Relaxed surfaces of Mn2TaSe6 (C2/m)

Miller indices refer to the conventional cell with roughly a = 14.9 Å, b = 3.5 Å, c = 9.0 Å, beta = 115.7°. A slab's termination, or an adsorbate's site, needn't be the most stable one. Unless it was free, the lattice is the bulk crystal's, which may come from another functional.

A (20-1) slab (4 Mn, 12 Se and 2 Ta atoms, net moment 13.6 μB), relaxed in r2SCAN+rVV10:
18
Lattice="3.5672 0 0 1.7836 9.28 0 0 0 23.9373" pbc="T T F"
Se 3.567 4.218 7.44
Se 1.784 1 7.469
Se 1.784 7.248 7.656
Ta 1.784 3.035 8.899
Mn 3.567 6.194 9.047
Mn 1.784 9.274 9.045
Se 3.567 2.064 10.505
Se 1.784 5.155 10.461
Se 3.567 8.228 10.473
Se 1.784 1.038 13.432
Se 3.567 4.154 13.464
Se 1.784 7.227 13.477
Mn 1.784 3.108 14.893
Mn 3.567 6.187 14.89
Ta 3.567 0.067 15.039
Se 1.784 5.134 16.281
Se 3.567 2.102 16.469
Se 3.567 8.164 16.498
